Relaxed structures from a DFT study of a regular Zr-O bond near the interface of amorphous ZrO2 on amorphous SiO2

They can include metastable forms and reference structures, such as a clean host or a free molecule. Learned potentials proposed many of the starting structures, and made any amorphous part.

A reaction's end (H2O151Si35Zr40), relaxed in r2SCAN:
228
Lattice="11 0 0 0 11 0 0 0 24.5741" pbc="T T T"
O 7.004 3.708 0.076
Zr 8.046 7.368 0.12
Si 7.978 2.398 0.182
Zr 3.279 10.805 0.195
O 1.215 3.274 0.547
O 0.733 8.74 0.511
O 7.023 1.278 0.928
Zr 4.329 7.631 0.876
O 9.299 2.821 1.06
O 1.604 0.324 1.244
Zr 10.62 4.659 1.163
O 6.25 8.025 1.229
Zr 10.782 10.412 1.334
O 9.033 8.749 1.399
O 8.732 5.878 1.5
Zr 7.252 10.102 1.486
O 3.972 0.911 1.859
O 3.357 9.272 1.91
O 9.014 0.168 2.035
Zr 2.236 2.154 2.098
O 0.673 5.916 2.292
O 4.18 3.396 2.511
O 3.479 6.723 2.48
Zr 5.678 1.987 2.706
O 5.839 10.816 2.943
O 0.199 1.508 2.969
O 7.395 3.058 2.997
O 0.223 9.188 2.995
Zr 9.266 1.936 3.149
O 9.842 4.165 3.241
Zr 7.898 5.04 3.222
Zr 1.689 7.706 3.227
O 7.532 9.14 3.323
O 1.598 3.545 3.441
Zr 9.361 8.326 3.443
Zr 3.739 10.479 3.52
Zr 4.016 5.099 3.695
O 5.986 5.529 3.657
O 2.581 1.052 3.97
O 8.206 0.642 4.433
Zr 0.413 5.052 4.373
O 8.382 6.685 4.399
O 10.959 7.168 4.439
O 2.774 8.794 4.526
O 2.24 6.031 4.638
O 5.407 1.714 4.659
Zr 6.722 10.129 4.897
Zr 1.151 2.031 5.056
O 10.013 2.381 5.249
O 3.885 3.869 5.348
O 4.718 10.206 5.254
O 9.261 9.141 5.362
O 7.636 4.433 5.508
O 6.205 8.188 5.527
O 0.302 0.205 5.736
O 4.536 6.282 5.655
Zr 6.611 6.235 5.846
O 1.294 3.904 5.883
O 10.209 5.347 6.068
Zr 9.229 0.41 6.174
Zr 4.176 8.39 6.188
Zr 9.874 7.367 6.298
Zr 4.497 2.201 6.388
Zr 9.089 3.69 6.647
O 2.436 1.608 6.728
Zr 2.839 5.182 6.651
O 7.343 10.68 6.774
O 0.524 8.168 7.143
O 8.141 6.81 7.196
O 8.454 1.883 7.328
Zr 0.912 10.217 7.332
O 2.813 9.648 7.436
O 4.883 0.563 7.595
O 3.338 7.009 7.608
O 5.975 2.883 7.654
O 5.154 8.835 7.928
O 9.923 10.453 7.924
O 3.506 3.727 8.014
O 1.296 5.602 8.002
O 0.147 3.051 8.204
O 5.988 5.78 8.187
Zr 6.776 0.978 8.331
Zr 1.958 2.316 8.631
O 8.974 4.33 8.561
Zr 1.731 7.505 8.793
O 1.117 0.445 8.972
Zr 3.984 10.4 9.063
Zr 7.943 6.089 9.193
Zr 10.954 4.731 9.337
O 9.954 6.628 9.328
Zr 5.317 4.01 9.358
Zr 5.004 7.453 9.35
O 3.508 1.392 9.645
O 8.319 0.834 9.747
O 0.51 8.96 9.68
O 5.981 10.491 9.741
O 7.004 7.723 9.84
O 3.255 8.526 9.773
Zr 10.205 10.85 9.921
O 4.011 5.809 10.044
O 6.143 2.222 10.176
O 7.087 4.573 10.291
O 1.521 3.659 10.469
O 1.245 6.327 10.484
Zr 8.307 2.753 10.698
O 9.139 9.289 10.778
O 10.278 1.567 10.991
Zr 10.543 7.708 11.044
O 9.938 4.072 11.089
Zr 7.128 9.46 11.063
O 4.149 3.684 11.157
O 5.186 8.387 11.392
O 3.819 10.623 11.442
Zr 4.336 1.713 11.54
Zr 2.805 5.199 11.483
O 8.886 6.699 11.809
H 1.325 10.203 11.865
O 0.36 10.252 11.945
Zr 0.342 2.87 12.069
Si 4.216 9.315 12.306
O 7.39 10.898 12.377
O 2.447 1.98 12.472
O 7.98 2.437 12.579
O 0.512 7.276 12.728
H 0.174 10.883 12.678
O 5.54 1.623 13.096
O 7.255 8.21 13.06
O 2.933 8.65 13.059
Si 7.1 1.228 13.238
O 3.506 5.944 13.193
Si 8.369 7.016 13.288
O 0.887 4.259 13.485
O 5.192 9.734 13.57
O 0.316 1.552 13.671
Si 1.901 1.397 13.912
O 7.718 5.795 14.125
O 2.26 10.854 14.089
O 9.483 7.737 14.232
Si 0.083 7.458 14.259
Si 6.199 8.671 14.252
Si 2.343 9.298 14.439
Si 4.348 6.068 14.561
O 5.417 7.307 14.579
O 7.523 0.96 14.776
O 9.597 4.159 14.783
O 5.04 4.614 14.772
O 0.897 8.726 14.844
Si 0.177 4.58 14.914
O 2.632 2.204 15.089
O 0.369 6.166 15.177
Si 8.275 4.889 15.362
O 7.095 9.387 15.393
O 3.324 9.115 15.702
Si 7.69 10.836 15.906
O 7.158 3.866 15.954
O 3.541 6.328 15.963
Si 5.542 3.874 16.127
O 4.931 2.384 16.314
O 0.658 3.847 16.264
O 9.228 10.841 16.436
Si 3.391 1.93 16.494
O 8.723 5.861 16.583
O 3.208 0.402 16.924
O 0.347 1.313 17.087
Si 3.388 9.835 17.144
O 6.823 0.212 17.213
O 4.944 4.684 17.416
Si 4.282 6.175 17.409
Si 0.952 2.801 17.451
O 2.562 2.757 17.615
O 5.581 7.12 17.624
Si 10.022 0.556 17.662
O 4.819 9.627 17.799
Si 8.928 5.759 18.178
O 2.361 9.124 18.167
Si 6.178 10.26 18.328
O 9.168 1.698 18.46
O 8.873 4.229 18.65
O 10.276 6.509 18.644
O 3.228 6.593 18.562
O 7.086 8.968 18.701
O 10.348 10.454 18.801
O 0.28 3.23 18.862
Si 6.521 7.458 18.898
O 7.747 6.463 18.973
Si 9.716 3.012 19.249
Si 2.608 7.94 19.257
O 5.921 0.14 19.643
O 1.222 7.579 19.922
Si 10.686 7.185 20.054
O 5.795 7.219 20.315
Si 9.838 10.136 20.31
O 9.858 8.528 20.447
O 3.565 8.477 20.468
O 8.349 10.682 20.623
Si 6.941 0.435 20.85
O 9.547 2.902 20.86
O 7.12 2.026 20.966
O 10.495 6.117 21.268
Si 4.623 7.608 21.343
O 10.821 10.899 21.355
Si 8.235 2.837 21.808
O 3.845 6.301 21.892
O 7.67 4.304 22.165
O 6.231 10.923 22.201
O 5.333 8.464 22.544
Si 0.356 0.353 22.805
O 0.926 1.888 22.776
Si 10.654 6.576 22.821
O 1.007 7.526 22.784
O 2.516 4.134 22.941
O 5.115 4.247 22.902
Si 3.788 5.168 23.067
O 1.65 10.303 23.113
O 8.466 2.06 23.228
Si 6.096 9.719 23.238
O 9.394 7.445 23.281
Si 6.613 4.635 23.36
Si 1.934 2.807 23.68
Si 1.541 8.709 23.714
O 6.729 6.166 23.782
O 10.768 5.359 23.894
O 10.371 0.073 24.028
O 3.132 8.668 24.039
O 7.497 9.363 23.964
O 3.099 1.801 24.201
O 3.829 5.953 24.472
O 5.254 10.241 24.544

A reaction's end (H2O151Si35Zr40), relaxed in r2SCAN:
228
Lattice="11 0 0 0 11 0 0 0 24.5741" pbc="T T T"
O 6.988 3.654 0.089
Zr 7.973 7.351 0.071
Si 7.955 2.338 0.151
Zr 3.202 10.763 0.214
O 0.616 8.666 0.445
O 1.111 3.28 0.523
O 6.995 1.224 0.91
Zr 4.254 7.584 0.861
O 9.274 2.768 1.019
Zr 10.533 4.672 1.132
O 6.171 8.04 1.195
O 1.502 0.269 1.262
Zr 10.708 10.312 1.28
O 8.642 5.811 1.388
O 8.951 8.676 1.413
Zr 7.217 10.066 1.489
O 3.897 0.861 1.849
O 3.31 9.247 1.924
O 8.995 0.131 2.014
Zr 2.166 2.147 2.053
O 0.524 5.969 2.306
O 4.121 3.333 2.42
O 3.362 6.685 2.452
Zr 5.62 1.945 2.637
O 5.756 10.748 2.913
O 0.176 1.59 2.983
O 7.339 3.002 2.964
O 0.166 9.117 2.976
Zr 9.221 1.926 3.116
Zr 7.759 5.017 3.109
O 9.751 4.163 3.185
Zr 1.638 7.674 3.261
O 1.599 3.618 3.367
O 7.512 9.166 3.352
O 5.845 5.464 3.467
Zr 9.302 8.283 3.504
Zr 3.681 10.473 3.537
Zr 3.891 5.009 3.624
O 2.558 1.074 3.956
Zr 0.284 5.05 4.346
O 8.255 6.638 4.274
O 8.173 0.613 4.401
O 5.368 1.624 4.588
O 2.161 5.999 4.622
O 10.916 7.166 4.553
O 2.737 8.788 4.563
Zr 6.631 10.172 4.875
Zr 1.08 2.042 4.998
O 9.927 2.419 5.215
O 3.777 3.739 5.257
O 7.464 4.438 5.427
O 6.091 8.21 5.445
O 9.218 9.061 5.436
O 4.608 10.277 5.368
O 0.233 0.199 5.543
O 4.487 6.221 5.609
O 1.176 3.894 5.827
Zr 6.568 6.259 5.822
O 10.051 5.321 6.036
Zr 9.227 0.356 6.129
Zr 4.135 8.35 6.21
Zr 4.345 2.042 6.288
Zr 9.935 7.379 6.446
Zr 8.906 3.704 6.553
Zr 2.744 5.104 6.57
O 2.317 1.388 6.694
O 7.276 10.675 6.732
O 8.073 6.863 7.204
O 0.521 8.398 7.181
Zr 1.119 10.505 7.206
O 8.456 1.857 7.262
O 5.918 2.779 7.4
O 3.335 6.862 7.636
O 2.822 9.486 7.61
O 3.434 3.611 7.824
O 1.137 5.765 7.776
O 10.095 10.539 7.842
O 4.637 0.68 7.983
O 5.954 5.678 8.031
O 5.178 8.661 7.957
Zr 6.83 0.996 8.296
O 0.498 3.049 8.256
O 8.971 4.297 8.54
Zr 1.683 7.6 8.702
O 1.185 0.455 8.97
Zr 2.178 2.254 8.979
Zr 5.294 3.838 9.135
Zr 0.066 4.695 9.246
Zr 7.932 6.144 9.231
O 9.945 6.716 9.175
Zr 4.827 7.026 9.246
Zr 4.263 10.088 9.196
O 6.321 10.404 9.545
O 8.612 1.054 9.685
O 6.384 2.253 9.888
O 3.308 8.261 9.853
Zr 10.273 10.791 9.89
O 6.658 7.56 10.033
O 0.546 8.953 9.972
O 3.918 2.747 10.116
O 6.988 4.611 10.224
O 4.028 5.487 10.257
O 1.165 6.269 10.311
Zr 8.242 2.925 10.506
O 3.225 0.442 10.598
O 1.472 3.59 10.567
O 9.139 9.237 10.801
O 9.969 3.973 10.94
H 2.435 0.042 10.991
Zr 10.573 7.574 11.037
Zr 7.102 9.412 11.078
O 10.9 1.019 11.293
O 8.71 6.48 11.412
O 4.95 9.409 11.494
Zr 4.065 2.167 12.034
Zr 2.59 5.479 11.953
Zr 0.214 2.796 12.078
O 7.277 10.912 12.319
O 8.468 2.297 12.409
O 3.617 3.958 12.538
O 0.971 7.034 12.586
O 2.099 1.783 12.714
O 5.922 2.112 12.916
Si 8.365 6.819 12.941
Si 4.26 9.727 12.895
O 7.218 8.014 12.979
Si 7.333 1.337 13.091
O 2.737 9.248 13.128
O 0.972 4.426 13.243
O 4.159 0.345 13.297
O 3.671 6.508 13.386
O 9.733 7.596 13.404
H 4.874 0.592 13.899
O 7.914 5.673 13.949
Si 0.225 7.166 14.024
O 5.261 9.358 14.098
Si 1.595 1.478 14.235
O 0.255 2.396 14.263
Si 6.502 8.431 14.44
O 1.147 10.945 14.391
Si 1.91 9.541 14.515
O 7.656 0.922 14.639
Si 4.463 6.206 14.747
Si 0.186 4.224 14.763
O 0.798 8.435 14.814
O 9.55 3.965 14.855
O 4.854 4.634 14.878
O 0.146 5.915 14.978
O 5.87 7.061 14.99
O 2.75 1.884 15.274
Si 8.314 4.862 15.321
O 7.601 9.277 15.276
O 2.974 9.589 15.707
Si 7.988 10.815 15.76
O 7.108 3.941 15.896
O 3.623 6.549 16.115
Si 5.514 3.918 16.171
O 0.782 3.916 16.265
O 9.518 10.952 16.277
O 4.983 2.403 16.417
O 8.687 5.924 16.498
Si 3.466 1.926 16.73
O 7.127 0.122 17.087
O 0.528 1.394 17.167
Si 3.474 9.929 17.188
O 5.048 9.646 17.282
O 3.357 0.506 17.462
Si 1.033 2.929 17.504
O 4.981 4.734 17.483
Si 10.169 0.617 17.611
Si 4.242 6.179 17.574
O 2.643 2.925 17.699
O 5.425 7.184 17.98
Si 8.931 5.795 18.094
Si 6.293 10.222 18.114
O 2.655 9.048 18.244
O 9.249 1.732 18.365
O 8.887 4.249 18.521
O 10.277 6.55 18.573
O 3.103 6.426 18.699
O 7.116 8.949 18.691
O 10.396 10.473 18.736
O 0.287 3.331 18.89
O 7.751 6.436 18.948
Si 6.565 7.471 19.06
Si 9.709 3.054 19.191
Si 2.651 7.862 19.341
O 5.92 0.13 19.398
O 1.179 7.71 19.908
Si 10.66 7.224 19.995
Si 9.819 10.153 20.224
O 9.787 8.545 20.364
O 3.634 8.344 20.55
O 8.335 10.733 20.474
O 6.008 7.292 20.563
Si 6.867 0.36 20.691
O 9.415 2.898 20.781
O 6.988 1.942 20.953
O 10.455 6.14 21.196
O 10.775 10.885 21.313
Si 4.689 7.515 21.461
Si 8.121 2.773 21.754
O 3.913 6.165 21.885
O 6.147 10.674 21.96
O 7.551 4.233 22.137
O 0.957 7.505 22.724
Si 0.289 0.319 22.776
O 0.852 1.857 22.758
Si 10.593 6.565 22.765
O 5.245 8.341 22.757
O 2.447 4.085 22.918
O 5.046 4.116 23.003
Si 3.742 5.076 23.088
O 1.587 10.274 23.093
O 8.394 2.007 23.178
O 9.319 7.424 23.225
Si 6.033 9.694 23.216
Si 6.551 4.561 23.38
Si 1.835 2.784 23.676
Si 1.468 8.678 23.678
O 10.711 5.354 23.843
O 6.66 6.098 23.783
O 10.296 0.024 23.987
O 7.441 9.385 23.959
O 3.042 8.642 24.069
O 2.977 1.789 24.265
O 5.18 10.348 24.44
O 3.74 5.905 24.467

A reaction's end (H2O151Si35Zr40), relaxed in HSE06:
228
Lattice="11 0 0 0 11 0 0 0 24.5741" pbc="T T T"
O 6.99 3.703 0.091
Zr 8.038 7.375 0.14
Si 7.967 2.4 0.203
Zr 3.288 10.802 0.223
O 0.718 8.765 0.51
O 1.2 3.27 0.57
Zr 4.326 7.637 0.898
O 7.017 1.282 0.952
O 9.286 2.83 1.076
Zr 10.613 4.662 1.169
O 6.238 8.039 1.236
O 1.619 0.303 1.272
O 9.012 8.749 1.416
Zr 10.791 10.419 1.353
O 8.736 5.875 1.514
Zr 7.253 10.107 1.501
O 3.972 0.919 1.887
O 3.4 9.293 1.913
O 9.012 0.167 2.024
Zr 2.221 2.129 2.109
O 0.684 5.879 2.303
O 3.475 6.729 2.494
O 4.186 3.408 2.55
Zr 5.669 1.993 2.725
O 0.179 1.461 2.956
O 7.39 3.053 3.012
O 0.22 9.154 2.987
O 5.844 10.825 2.953
Zr 9.268 1.921 3.143
O 9.84 4.154 3.242
Zr 7.914 5.021 3.225
Zr 1.681 7.681 3.258
O 7.545 9.166 3.337
Zr 9.357 8.325 3.446
O 1.563 3.487 3.458
Zr 3.74 10.483 3.525
Zr 4.046 5.116 3.708
O 6.008 5.544 3.662
O 2.557 1.03 3.97
O 8.227 0.633 4.436
Zr 0.43 5.018 4.362
O 8.38 6.691 4.38
O 10.964 7.142 4.423
O 2.782 8.782 4.514
O 2.247 6.008 4.636
O 5.389 1.708 4.666
Zr 6.716 10.145 4.896
Zr 1.157 2.013 5.072
O 10.031 2.372 5.239
O 4.715 10.194 5.245
O 3.916 3.891 5.359
O 9.302 9.116 5.358
O 7.646 4.45 5.488
O 6.205 8.204 5.521
O 4.549 6.301 5.638
O 0.315 0.211 5.799
Zr 6.622 6.262 5.798
O 1.316 3.895 5.879
O 10.221 5.327 6.03
Zr 9.239 0.408 6.175
Zr 4.177 8.392 6.181
Zr 9.895 7.343 6.268
Zr 4.506 2.217 6.397
Zr 9.088 3.69 6.608
Zr 2.844 5.176 6.645
O 2.467 1.637 6.72
O 7.352 10.692 6.754
O 0.52 8.135 7.144
O 8.158 6.8 7.157
O 8.456 1.891 7.289
Zr 0.879 10.174 7.379
O 2.799 9.654 7.451
O 4.901 0.573 7.597
O 5.989 2.881 7.647
O 3.332 7.007 7.578
O 5.152 8.819 7.914
O 9.895 10.446 7.928
O 3.525 3.722 8.01
O 1.315 5.598 8.007
O 0.182 3.055 8.223
O 5.997 5.781 8.173
Zr 6.793 0.986 8.317
O 9.017 4.354 8.498
Zr 1.972 2.303 8.614
Zr 1.755 7.496 8.79
O 1.06 0.469 8.957
Zr 4.028 10.377 9.045
Zr 7.948 6.067 9.125
Zr 5.338 4 9.338
Zr 10.968 4.728 9.331
Zr 5.029 7.439 9.334
O 9.945 6.605 9.352
O 3.478 1.338 9.636
O 0.522 8.956 9.638
O 8.342 0.893 9.708
O 6.032 10.46 9.705
O 7.018 7.68 9.835
O 3.288 8.506 9.753
Zr 10.192 10.874 9.915
O 4.045 5.803 10.025
O 6.123 2.205 10.154
O 7.123 4.54 10.231
O 1.534 3.665 10.471
O 1.265 6.332 10.477
Zr 8.317 2.744 10.712
O 9.143 9.293 10.743
O 10.253 1.559 11.024
Zr 10.54 7.716 11.02
O 4.157 3.667 11.104
O 9.949 4.044 11.057
Zr 7.136 9.421 11.051
Zr 2.834 5.189 11.435
O 5.21 8.377 11.38
O 3.865 10.609 11.418
Zr 4.343 1.703 11.507
H 1.323 10.195 11.824
O 8.93 6.723 11.854
O 0.365 10.274 11.904
Zr 0.361 2.857 12.051
Si 4.244 9.309 12.296
O 7.388 10.887 12.322
O 2.475 1.989 12.465
O 7.955 2.423 12.573
H 0.195 10.914 12.633
O 0.499 7.341 12.708
O 5.531 1.59 13.061
O 7.275 8.215 13.07
O 2.97 8.644 13.061
Si 7.087 1.196 13.209
O 3.5 5.907 13.162
Si 8.4 7.038 13.323
O 0.832 4.217 13.484
O 0.34 1.511 13.622
O 5.215 9.726 13.559
Si 1.918 1.387 13.892
O 2.296 10.849 14.062
O 7.736 5.824 14.156
Si 0.099 7.477 14.248
Si 6.202 8.656 14.248
O 9.502 7.765 14.27
Si 2.377 9.3 14.436
Si 4.337 6.057 14.532
O 5.407 7.293 14.538
O 7.514 0.908 14.741
O 9.572 4.152 14.81
O 5.026 4.608 14.762
O 0.939 8.718 14.848
Si 0.148 4.574 14.912
O 2.606 2.193 15.092
O 0.372 6.16 15.131
Si 8.263 4.896 15.387
O 7.086 9.359 15.404
O 3.343 9.141 15.713
O 3.534 6.338 15.931
Si 7.672 10.816 15.9
O 7.132 3.884 15.964
Si 5.517 3.883 16.127
O 4.896 2.4 16.322
O 0.642 3.864 16.268
Si 3.361 1.938 16.5
O 9.198 10.846 16.461
O 8.725 5.849 16.612
O 3.178 0.414 16.941
O 0.309 1.337 17.087
O 6.781 0.205 17.185
Si 3.366 9.851 17.161
O 4.92 4.706 17.403
Si 4.258 6.192 17.385
Si 0.922 2.816 17.453
O 2.53 2.765 17.616
O 5.548 7.144 17.617
Si 9.996 0.575 17.674
O 4.779 9.656 17.853
Si 8.902 5.764 18.208
O 2.334 9.126 18.166
Si 6.159 10.278 18.331
O 9.144 1.715 18.47
O 3.199 6.603 18.533
O 8.841 4.243 18.701
O 10.24 6.518 18.681
O 7.055 8.981 18.703
O 10.35 10.489 18.82
O 0.251 3.246 18.863
Si 6.486 7.474 18.891
O 7.706 6.476 18.963
Si 2.589 7.939 19.249
Si 9.695 3.021 19.268
O 5.944 0.179 19.635
O 1.212 7.565 19.919
Si 10.675 7.197 20.078
O 5.769 7.229 20.309
Si 9.851 10.159 20.328
O 3.541 8.464 20.466
O 9.873 8.554 20.462
O 8.362 10.701 20.631
Si 6.951 0.443 20.855
O 9.541 2.897 20.878
O 7.117 2.03 21
O 10.486 6.141 21.299
Si 4.605 7.609 21.344
O 10.832 10.91 21.38
Si 8.235 2.837 21.834
O 3.84 6.301 21.902
O 7.677 4.304 22.191
O 6.238 10.9 22.187
O 5.316 8.465 22.543
Si 0.381 0.364 22.824
O 0.955 1.895 22.787
Si 10.654 6.595 22.849
O 1.002 7.548 22.801
O 5.123 4.261 22.91
O 2.531 4.137 22.983
Si 3.797 5.177 23.084
O 1.674 10.315 23.128
Si 6.089 9.714 23.237
O 8.462 2.063 23.253
O 9.39 7.447 23.318
Si 6.617 4.637 23.378
Si 1.94 2.812 23.713
Si 1.542 8.727 23.729
O 6.746 6.161 23.81
O 10.778 5.38 23.919
O 7.479 9.354 23.98
O 10.408 0.093 24.054
O 3.126 8.674 24.076
O 3.088 1.808 24.265
O 3.851 5.972 24.48
O 5.247 10.264 24.526

A reaction's end (H2O151Si35Zr40), relaxed in HSE06:
228
Lattice="11 0 0 0 11 0 0 0 24.5741" pbc="T T T"
O 6.962 3.628 0.09
Zr 7.934 7.354 0.114
Si 7.952 2.337 0.168
Zr 3.192 10.725 0.26
O 1.062 3.288 0.546
O 0.665 8.63 0.496
O 7.004 1.215 0.927
Zr 4.253 7.551 0.89
O 9.252 2.784 1.051
Zr 10.482 4.683 1.154
O 6.152 8.069 1.212
O 1.469 0.234 1.328
Zr 10.704 10.256 1.28
O 8.603 5.812 1.422
O 8.937 8.678 1.445
Zr 7.256 10.087 1.525
O 3.892 0.832 1.872
O 3.371 9.264 1.905
O 9.032 0.149 2.025
Zr 2.158 2.131 2.048
O 0.479 5.968 2.333
O 4.079 3.267 2.375
O 3.291 6.691 2.438
Zr 5.616 1.941 2.643
O 5.79 10.791 2.929
O 0.186 1.677 3.039
O 7.338 2.971 3
O 0.13 9.088 2.997
Zr 9.223 1.942 3.134
Zr 7.678 5.011 3.129
O 9.728 4.168 3.2
O 5.745 5.36 3.214
O 1.669 3.67 3.344
Zr 1.603 7.664 3.274
O 7.537 9.21 3.385
Zr 3.806 4.947 3.519
Zr 3.68 10.482 3.531
Zr 9.28 8.267 3.551
O 2.545 1.076 3.965
Zr 0.264 5.051 4.334
O 8.162 6.65 4.255
O 8.209 0.618 4.433
O 2.738 8.791 4.521
O 5.34 1.657 4.601
O 2.148 6.023 4.612
O 10.9 7.149 4.578
Zr 6.649 10.195 4.898
Zr 1.078 2.069 4.985
O 3.806 3.829 5.231
O 9.909 2.443 5.251
O 4.633 10.24 5.307
O 7.396 4.498 5.422
O 6.136 8.246 5.471
O 9.249 9.015 5.477
O 0.238 0.254 5.586
O 4.53 6.291 5.606
O 1.195 3.92 5.792
Zr 6.604 6.331 5.924
O 10.017 5.313 6.004
Zr 9.228 0.43 6.17
Zr 4.148 8.352 6.155
Zr 4.37 2.155 6.285
Zr 8.854 3.744 6.54
Zr 2.745 5.182 6.513
Zr 9.984 7.371 6.482
O 2.333 1.475 6.7
O 7.315 10.707 6.75
O 8.113 6.891 7.239
O 0.501 8.47 7.229
Zr 1.135 10.564 7.226
O 8.419 1.907 7.282
O 5.91 2.833 7.442
O 2.831 9.512 7.508
O 3.318 6.887 7.622
O 1.087 5.837 7.717
O 3.443 3.704 7.78
O 4.686 0.686 7.853
O 5.17 8.661 7.918
O 10.157 10.669 7.887
O 5.973 5.713 8.058
O 0.428 3.113 8.201
Zr 6.801 1.018 8.312
O 8.961 4.365 8.491
Zr 1.681 7.625 8.694
Zr 2.127 2.364 8.834
O 1.36 0.489 8.999
Zr 4.211 10.132 9.05
Zr 5.258 3.863 9.172
Zr 0.024 4.753 9.214
O 9.932 6.727 9.202
Zr 4.829 7.077 9.236
Zr 7.921 6.138 9.259
O 6.221 10.43 9.563
O 8.562 1.035 9.698
O 3.314 8.316 9.799
O 6.335 2.256 9.916
Zr 10.252 10.782 9.923
O 3.849 2.655 10.021
O 6.662 7.571 10.005
O 0.536 8.981 9.978
O 6.991 4.59 10.219
O 4.051 5.49 10.205
O 1.164 6.3 10.268
Zr 8.211 2.885 10.546
O 1.458 3.653 10.494
O 3.471 0.213 10.741
O 9.125 9.249 10.794
O 9.954 3.925 10.886
Zr 10.566 7.597 11.032
H 2.592 10.934 11.015
Zr 7.046 9.415 11.072
O 10.863 1.05 11.262
O 8.707 6.483 11.412
O 5.061 9.173 11.669
Zr 2.607 5.435 11.909
Zr 4.096 2.075 11.962
Zr 0.279 2.818 11.999
O 7.247 10.907 12.3
O 8.403 2.29 12.422
O 3.628 3.893 12.399
O 0.983 7.033 12.545
O 2.127 1.749 12.65
O 5.889 2.086 12.931
Si 8.386 6.84 12.942
O 7.251 8.033 12.998
Si 4.316 9.67 12.977
Si 7.294 1.307 13.104
O 0.989 4.424 13.188
O 2.798 9.181 13.21
O 4.184 0.304 13.299
O 3.668 6.427 13.342
O 9.768 7.622 13.349
H 4.83 0.569 13.962
O 7.971 5.7 13.966
Si 0.244 7.163 13.982
Si 1.611 1.456 14.174
O 0.286 2.396 14.18
O 5.289 9.387 14.238
O 1.16 10.925 14.333
Si 6.521 8.41 14.458
Si 1.918 9.524 14.54
O 7.636 0.861 14.636
Si 0.186 4.208 14.705
Si 4.469 6.164 14.702
O 9.555 3.932 14.821
O 4.851 4.594 14.843
O 0.804 8.413 14.808
O 0.125 5.896 14.907
O 5.872 7.016 14.921
O 2.742 1.854 15.241
Si 8.34 4.844 15.316
O 7.64 9.215 15.31
O 2.916 9.606 15.781
Si 7.968 10.77 15.774
O 7.11 3.941 15.868
Si 5.516 3.902 16.144
O 3.641 6.533 16.066
O 0.781 3.915 16.204
O 9.485 10.947 16.313
O 4.967 2.394 16.396
O 8.73 5.868 16.517
Si 3.444 1.936 16.704
O 7.063 0.067 17.067
O 0.498 1.419 17.134
Si 3.402 9.96 17.26
O 4.976 4.723 17.446
O 4.959 9.643 17.421
O 3.318 0.544 17.483
Si 1.013 2.949 17.46
Si 4.273 6.186 17.523
Si 10.163 0.632 17.618
O 2.62 2.952 17.65
O 5.496 7.154 17.89
Si 8.946 5.779 18.116
Si 6.25 10.23 18.16
O 2.556 9.095 18.31
O 9.246 1.738 18.382
O 8.847 4.249 18.583
O 3.152 6.476 18.65
O 10.305 6.503 18.601
O 10.45 10.506 18.744
O 0.27 3.36 18.844
O 7.053 8.965 18.77
O 7.795 6.491 18.943
Si 6.553 7.454 19.048
Si 9.709 3.059 19.205
Si 2.647 7.862 19.35
O 5.964 0.205 19.409
Si 10.67 7.196 20.018
O 1.211 7.601 19.955
Si 9.873 10.16 20.222
O 9.839 8.554 20.336
O 5.949 7.182 20.515
O 3.639 8.342 20.548
O 8.396 10.755 20.459
Si 6.93 0.378 20.691
O 9.46 2.9 20.803
O 7.042 1.952 20.988
O 10.402 6.154 21.24
O 10.832 10.856 21.33
Si 4.68 7.494 21.455
Si 8.171 2.783 21.784
O 3.873 6.177 21.924
O 6.227 10.652 21.936
O 7.591 4.237 22.169
O 5.286 8.338 22.712
Si 0.323 0.286 22.799
O 0.872 1.827 22.79
Si 10.543 6.585 22.804
O 0.913 7.511 22.753
O 2.461 4.06 22.965
O 5.064 4.125 22.966
Si 3.751 5.062 23.107
O 1.618 10.246 23.144
O 8.435 2.018 23.21
Si 6.032 9.705 23.199
O 9.28 7.449 23.273
Si 6.559 4.555 23.385
Si 1.814 2.779 23.725
Si 1.488 8.643 23.71
O 6.668 6.084 23.812
O 10.661 5.377 23.882
O 7.403 9.401 24.016
O 10.318 10.966 23.991
O 3.06 8.582 24.088
O 5.11 10.41 24.326
O 2.923 1.79 24.379
O 3.784 5.865 24.499
